Relaxed structures from a DFT study of an O vacancy in amorphous Ga-Zn oxide (Ga:Zn = 5:1)

They can include metastable forms and reference structures, such as a clean host or a free molecule. Learned potentials proposed many of the starting structures, and made any amorphous part.

A periodic cell (Ga60O101Zn12), relaxed in HSE06:
173
Lattice="12.8622 0 0 0 12.8622 0 0 0 12.8622" pbc="T T T"
Ga 4.338 1.343 0.095
O 2.681 2.128 0.057
O 12.204 6.589 0.117
O 4.735 5.633 0.342
O 10.547 1.15 0.37
O 2.004 5.682 0.426
O 6.734 7.987 0.416
Ga 2.632 9.781 0.515
O 7.769 1.18 0.573
Ga 8.396 7.08 0.784
O 1.116 8.726 0.791
Ga 9.873 9.97 0.941
O 3.883 8.479 0.976
O 5.782 10.851 0.966
O 0.479 0.289 1.149
O 2.877 11.383 1.377
O 0.331 3.928 1.579
O 10.51 4.715 1.556
Ga 3.441 5.435 1.597
Ga 12.182 5.499 1.695
Ga 6.758 9.432 1.668
Ga 11.616 0.66 1.768
O 8.336 10.426 1.821
O 4.505 0.893 1.891
Zn 4.663 11.821 2.223
Ga 7.502 1.742 2.272
Zn 12.769 8.547 2.279
O 10.977 9.329 2.281
O 3.249 3.747 2.445
Ga 1.673 12.389 2.424
O 8.441 7.757 2.532
O 10.782 12.089 2.459
O 6.158 2.946 2.626
Ga 1.458 3.185 2.779
Ga 4.46 2.407 2.925
O 8.558 3.137 2.937
Ga 10.343 3.443 2.857
O 0.575 10.98 2.912
O 12.752 6.67 2.978
Zn 4.054 8.252 2.984
O 11.425 1.97 3.096
O 3.235 6.437 3.116
O 5.924 8.72 3.132
Zn 8.966 11.75 3.134
O 1.776 1.45 3.24
O 5.968 5.789 3.214
O 7.669 0.286 3.358
Ga 7.17 4.322 3.574
Ga 11.691 10.867 3.603
Ga 9.598 8.701 3.75
Ga 7.019 7.332 3.909
O 5.296 11.727 4.103
O 2.542 12.051 4.143
O 3.197 9.516 4.21
O 1.11 4.239 4.302
O 12.779 9.164 4.294
O 9.996 10.471 4.341
O 10.795 4.357 4.398
O 8.172 5.695 4.368
Ga 1.509 10.219 4.417
Ga 2.18 5.756 4.46
O 4.216 1.913 4.74
O 10.611 7.418 4.668
Ga 2.699 0.876 4.779
Ga 12.49 7.373 4.836
Ga 6.732 12.57 4.829
Ga 5.115 5.537 4.883
O 8.107 8.499 4.946
Zn 11.317 1.273 4.964
O 12.107 12.31 5.029
O 6.08 3.979 5.103
Ga 9.802 5.817 5.072
O 1.497 7.216 5.241
Ga 4.341 10.598 5.181
Ga 12.392 4.215 5.311
O 5.636 7.128 5.52
O 3.483 5.132 5.648
O 9.656 0.682 5.709
O 7.821 11.405 5.713
Zn 9.898 11.642 5.982
Ga 5.513 2.563 6.053
O 12.341 5.838 6.07
Ga 7.338 9.68 6.076
O 6.556 1.015 6.156
O 12.379 2.615 6.176
O 5.52 9.597 6.211
O 1.706 0.926 6.308
O 1.252 10.661 6.279
Ga 0.485 12.365 6.361
Ga 8.36 1.331 6.794
O 8.101 3.103 6.835
O 3.8 11.53 6.75
O 9.916 5.631 6.917
Ga 4.786 7.963 6.97
O 3.032 8.654 7.01
Ga 1.518 7.584 7.063
O 12.574 8.078 7.117
O 10.695 10.391 7.177
Ga 0.967 2.325 7.276
Ga 3.499 4.911 7.522
O 4.795 3.274 7.582
Ga 11.412 6.664 7.607
Zn 12.505 10.057 7.65
Ga 2.563 10.321 7.713
O 2.119 3.668 7.85
Ga 9.091 4.232 7.755
O 7.873 9.251 7.805
O 4.728 6.253 7.997
O 12.79 12.265 8.061
O 2.042 6.258 8.208
Ga 4.9 11.906 8.204
Ga 9.619 9.517 8.29
O 8.797 0.572 8.439
O 10.103 7.763 8.62
O 6.531 11.322 8.686
O 5.06 8.658 8.786
O 1.183 9.594 8.805
O 10.202 3.315 8.921
O 4.447 0.635 8.985
O 0.81 1.86 9.046
O 8.202 5.274 9.037
O 12.137 5.811 9.081
Ga 4.977 2.374 9.207
Ga 6.658 9.507 9.283
O 3.579 10.918 9.255
Ga 9.809 1.628 9.514
Ga 8.795 6.941 9.628
Zn 8.049 12.081 9.641
Ga 0.093 0.126 9.749
Ga 1.952 3.17 9.7
Ga 0.994 6.113 9.703
Ga 5.391 6.909 9.661
O 9.46 10.559 9.82
O 6.667 2.619 9.943
O 7.195 7.752 9.953
Zn 11.027 4.685 10.124
Ga 7.176 4.378 10.237
O 3.684 3.125 10.298
O 11.337 0.981 10.354
Zn 3.357 12.595 10.441
O 5.666 5.305 10.509
Ga 4.024 9.442 10.452
Ga 0.75 9.562 10.607
O 12.562 11.245 10.562
O 1.288 4.575 10.665
O 1.588 0.148 10.948
O 1.133 7.545 10.875
O 5.707 10.073 10.949
O 9.929 6.319 11.009
Ga 10.889 10.655 10.976
O 4.352 7.668 11.071
O 8.925 1.485 11.154
O 11.782 8.998 11.187
O 2.47 9.888 11.498
O 7.625 12.109 11.555
O 10.697 3.901 11.813
Zn 4.664 4.226 11.788
Ga 7.3 2.243 11.885
Ga 11.249 2.164 11.871
O 7.924 4.029 11.905
Ga 10.969 7.552 11.941
O 4.62 12.701 11.922
O 0.172 2.397 12.037
Ga 6.011 11.468 12.117
Ga 9.058 0.094 12.491
Ga 1.279 1.04 12.507
O 5.552 2.607 12.458
O 10.15 11.331 12.547
Zn 1.194 3.972 12.593
Ga 9.373 4.971 12.698
Ga 1.138 7.161 12.674
Ga 5.026 7.433 12.789
O 9.604 8.395 12.853

A periodic cell (Ga60O101Zn12), relaxed in r2SCAN:
173
Lattice="12.8622 0 0 0 12.8622 0 0 0 12.8622" pbc="T T T"
Ga 4.386 1.571 0.021
O 2.653 2.18 0.144
O 12.233 6.551 0.068
O 9.599 8.285 0.086
O 10.563 1.12 0.294
O 2.114 5.713 0.369
O 6.69 8.321 0.449
O 7.982 5.591 0.535
Ga 2.53 9.877 0.5
O 7.805 1.149 0.553
O 4.965 5.946 0.641
O 1.063 8.736 0.787
Ga 8.197 7.332 0.915
O 3.843 8.674 1.027
Ga 9.855 9.941 0.976
O 5.711 11.065 1.044
O 0.456 0.325 1.097
O 2.817 11.515 1.284
O 10.488 4.719 1.383
O 0.358 3.932 1.482
Ga 3.49 5.527 1.601
Ga 12.184 5.483 1.638
Ga 11.602 0.677 1.73
O 4.553 1.011 1.83
Ga 6.653 9.675 1.782
O 8.328 10.49 1.841
Ga 7.473 1.768 2.234
Zn 12.726 8.507 2.28
O 10.954 9.346 2.332
Zn 4.549 11.978 2.3
O 3.273 3.83 2.422
Ga 1.633 12.458 2.398
O 10.78 12.114 2.451
O 6.163 3.032 2.652
Ga 1.48 3.237 2.72
Ga 10.324 3.478 2.745
O 8.434 7.798 2.662
Ga 4.454 2.479 2.901
O 8.556 3.151 2.927
O 0.569 11.032 2.921
O 11.416 2.011 3.026
O 12.678 6.648 2.966
Zn 4.038 8.287 2.989
O 3.158 6.539 3.091
Zn 8.976 11.822 3.149
O 1.755 1.5 3.214
O 5.901 8.798 3.214
O 7.664 0.337 3.365
O 5.934 5.836 3.38
Ga 7.19 4.371 3.593
Ga 11.678 10.896 3.619
Ga 9.591 8.76 3.857
Ga 7.008 7.394 4.005
O 5.341 11.798 4.148
O 2.615 12.102 4.051
O 10.842 4.424 4.245
O 3.209 9.548 4.21
O 1.162 4.27 4.268
O 12.78 9.161 4.262
O 8.195 5.716 4.403
Ga 1.511 10.215 4.381
O 9.974 10.549 4.384
Ga 2.232 5.796 4.482
O 4.179 1.979 4.722
Ga 2.672 0.905 4.754
O 10.602 7.457 4.755
Zn 11.288 1.285 4.887
Ga 12.487 7.39 4.886
Ga 6.785 12.659 4.895
O 8.098 8.559 5.034
O 12.087 12.335 5.02
Ga 5.234 5.532 5.101
Ga 9.844 5.807 5.071
Ga 12.408 4.215 5.21
Ga 4.378 10.612 5.173
O 6.24 3.982 5.265
O 1.492 7.23 5.279
O 9.625 0.765 5.672
O 3.523 5.147 5.689
O 5.73 7.147 5.701
O 7.793 11.455 5.828
Ga 5.408 2.571 6.048
O 6.669 1.208 6.142
O 12.354 2.616 6.081
O 12.331 5.796 6.052
Zn 9.822 11.717 6.08
Ga 7.325 9.719 6.187
O 1.233 10.635 6.23
O 1.685 0.915 6.29
O 5.505 9.644 6.306
Ga 0.473 12.344 6.343
O 3.752 11.514 6.707
Ga 8.464 1.627 6.81
O 9.934 5.433 6.893
O 3.051 8.629 7.033
Ga 1.483 7.635 7.115
Ga 4.806 7.969 7.094
O 12.495 8.038 7.073
Ga 0.906 2.327 7.229
O 10.616 10.34 7.171
O 4.752 3.302 7.603
Ga 9.071 3.937 7.598
Ga 3.411 4.926 7.575
Ga 11.386 6.559 7.596
Zn 12.441 10.03 7.63
Ga 2.534 10.31 7.683
O 2.074 3.617 7.882
O 7.844 9.133 7.871
O 12.791 12.125 8.043
O 4.699 6.191 8.129
O 1.997 6.234 8.181
Ga 4.93 11.707 8.153
O 8.831 0.524 8.338
Ga 9.6 9.405 8.313
O 10.066 7.622 8.644
O 4.538 0.507 8.734
O 1.148 9.461 8.728
O 6.557 11.218 8.764
O 10.251 3.199 8.889
O 8.175 5.11 8.881
O 5.094 8.603 8.882
O 0.656 1.774 8.965
Ga 4.876 2.247 9.135
O 12.141 5.758 9.097
O 3.547 10.863 9.217
Ga 6.697 9.436 9.419
Ga 9.864 1.506 9.474
Ga 8.743 6.753 9.611
Zn 8.052 12.097 9.639
Ga 0.116 0.004 9.727
Ga 1.851 2.987 9.722
Ga 1.012 6.036 9.714
O 6.572 2.46 9.843
Ga 5.37 6.829 9.804
O 9.427 10.493 9.823
Ga 7.076 4.222 10.027
Zn 11.072 4.545 10.037
O 7.22 7.667 10.066
Zn 3.422 0.08 10.312
O 3.459 2.366 10.286
O 11.346 0.802 10.356
Ga 3.971 9.455 10.453
O 12.559 11.126 10.531
O 1.419 4.515 10.64
Ga 0.727 9.463 10.554
O 5.78 5.272 10.708
O 1.614 0.041 10.923
O 1.131 7.5 10.85
O 8.866 1.266 11.037
Ga 10.868 10.574 10.959
O 9.834 6.16 11.12
O 4.304 7.673 11.14
O 11.707 8.887 11.137
O 5.628 10.069 11.051
O 2.398 9.847 11.481
O 8.004 3.814 11.622
O 7.624 11.984 11.586
O 10.776 3.74 11.712
O 4.715 0.067 11.828
Ga 11.396 2.038 11.803
Ga 7.289 2.071 11.754
O 0.308 2.365 11.864
Ga 10.929 7.455 11.938
Ga 5.939 11.542 12.138
Ga 9.062 0.005 12.486
Ga 1.358 0.993 12.465
Ga 9.408 4.724 12.533
O 5.733 2.772 12.56
Zn 1.416 3.916 12.567
O 10.175 11.253 12.554
Zn 6.212 4.73 12.673
Ga 1.167 7.164 12.664
Ga 5.001 7.682 12.85

A periodic cell (Ga60O101Zn12), relaxed in HSE06:
173
Lattice="12.8622 0 0 0 12.8622 0 0 0 12.8622" pbc="T T T"
Ga 4.386 1.572 0.025
O 2.654 2.177 0.118
O 12.228 6.557 0.067
O 9.605 8.287 0.093
O 10.574 1.101 0.292
O 2.118 5.718 0.353
O 6.694 8.316 0.448
O 7.996 5.601 0.528
Ga 2.533 9.868 0.503
O 7.822 1.165 0.565
O 4.963 5.946 0.643
O 1.074 8.725 0.787
Ga 8.203 7.335 0.916
O 3.852 8.676 1.027
Ga 9.851 9.941 0.977
O 5.728 11.067 1.036
O 0.464 0.321 1.113
O 2.816 11.495 1.303
O 10.496 4.702 1.375
O 0.373 3.953 1.492
Ga 3.482 5.528 1.59
Ga 12.179 5.482 1.628
Ga 11.606 0.674 1.733
O 4.538 1.02 1.831
Ga 6.651 9.668 1.775
O 8.328 10.471 1.853
Ga 7.488 1.768 2.249
Zn 12.721 8.516 2.271
O 10.953 9.357 2.329
Zn 4.561 11.983 2.288
O 3.278 3.83 2.412
Ga 1.635 12.444 2.407
O 10.785 12.115 2.457
O 6.172 3.016 2.68
Ga 1.489 3.247 2.723
Ga 10.325 3.48 2.748
O 8.445 7.786 2.663
Ga 4.457 2.483 2.902
O 8.56 3.155 2.935
O 0.569 11.026 2.936
O 11.4 2.005 3.024
O 12.657 6.653 2.951
Zn 4.036 8.293 2.993
O 3.161 6.535 3.081
Zn 8.979 11.811 3.145
O 1.757 1.513 3.212
O 5.908 8.78 3.199
O 7.668 0.33 3.368
O 5.948 5.828 3.405
Ga 7.198 4.364 3.613
Ga 11.678 10.901 3.62
Ga 9.593 8.757 3.856
Ga 7.019 7.388 3.997
O 2.602 12.116 4.06
O 10.852 4.429 4.241
O 3.207 9.559 4.214
O 5.33 11.804 4.155
O 1.17 4.28 4.267
O 12.789 9.147 4.259
O 8.206 5.711 4.409
Ga 1.506 10.207 4.391
O 9.983 10.541 4.384
Ga 2.259 5.788 4.479
Ga 2.664 0.921 4.747
O 4.176 1.987 4.719
Ga 12.487 7.372 4.848
O 10.602 7.457 4.751
Zn 11.291 1.282 4.895
Ga 6.785 12.651 4.892
O 8.095 8.56 5.023
O 12.097 12.336 5.024
Ga 5.263 5.531 5.129
Ga 9.853 5.808 5.072
Ga 12.416 4.224 5.205
Ga 4.368 10.621 5.182
O 6.257 3.978 5.284
O 1.486 7.204 5.267
O 9.631 0.759 5.692
O 3.543 5.151 5.689
O 5.742 7.144 5.725
O 7.788 11.44 5.812
Ga 5.412 2.564 6.041
O 12.316 5.806 6.037
O 6.671 1.203 6.131
O 12.367 2.63 6.075
Zn 9.818 11.703 6.078
Ga 7.314 9.708 6.18
O 1.233 10.633 6.233
O 1.681 0.921 6.282
O 5.496 9.635 6.293
Ga 0.483 12.342 6.344
O 3.746 11.495 6.726
Ga 8.459 1.62 6.811
O 9.935 5.435 6.892
O 3.036 8.611 7.039
Ga 1.478 7.605 7.093
Ga 4.797 7.968 7.095
O 12.509 8.03 7.093
Ga 0.906 2.325 7.228
O 10.617 10.347 7.193
O 4.756 3.284 7.596
Ga 9.069 3.941 7.594
Ga 3.414 4.923 7.571
Ga 11.386 6.566 7.593
Zn 12.446 10.026 7.623
Ga 2.527 10.291 7.693
O 2.084 3.612 7.866
O 7.845 9.14 7.863
O 12.803 12.14 8.042
O 4.688 6.185 8.137
O 1.989 6.22 8.174
Ga 4.911 11.696 8.176
Ga 9.594 9.405 8.317
O 8.813 0.538 8.354
O 10.058 7.622 8.637
O 1.14 9.488 8.745
O 4.542 0.496 8.755
O 6.545 11.202 8.752
O 10.248 3.196 8.875
O 8.176 5.106 8.886
O 5.089 8.593 8.877
O 0.662 1.787 8.964
Ga 4.887 2.239 9.127
O 12.139 5.762 9.092
O 3.542 10.841 9.222
Ga 6.688 9.425 9.402
Ga 9.857 1.514 9.476
Ga 8.743 6.751 9.606
Zn 8.039 12.083 9.622
Ga 0.107 0.011 9.726
Ga 1.865 2.998 9.698
Ga 1.008 6.039 9.709
Ga 5.369 6.829 9.802
O 9.424 10.486 9.827
O 6.57 2.467 9.851
Ga 7.075 4.222 10.03
Zn 11.077 4.531 10.019
O 7.218 7.664 10.044
Zn 3.41 0.111 10.331
O 11.347 0.825 10.345
O 3.464 2.375 10.263
Ga 3.974 9.457 10.464
O 12.546 11.136 10.54
O 1.408 4.509 10.624
Ga 0.723 9.479 10.56
O 5.785 5.278 10.704
O 1.121 7.499 10.846
O 1.596 0.059 10.927
O 5.633 10.077 11.042
Ga 10.862 10.575 10.964
O 8.889 1.303 11.057
O 9.831 6.175 11.119
O 4.322 7.683 11.143
O 11.707 8.896 11.149
O 2.396 9.839 11.489
O 7.993 3.827 11.627
O 7.604 12.043 11.57
O 10.761 3.743 11.698
O 4.699 0.062 11.844
Ga 11.376 2.041 11.804
Ga 7.298 2.08 11.765
O 0.28 2.367 11.905
Ga 10.927 7.462 11.937
Ga 5.938 11.548 12.129
Ga 9.06 0.019 12.482
Ga 1.341 1 12.473
Ga 9.408 4.733 12.521
O 10.143 11.249 12.55
O 5.737 2.764 12.566
Zn 1.417 3.914 12.559
Zn 6.211 4.733 12.667
Ga 1.16 7.162 12.655
Ga 5.005 7.679 12.855
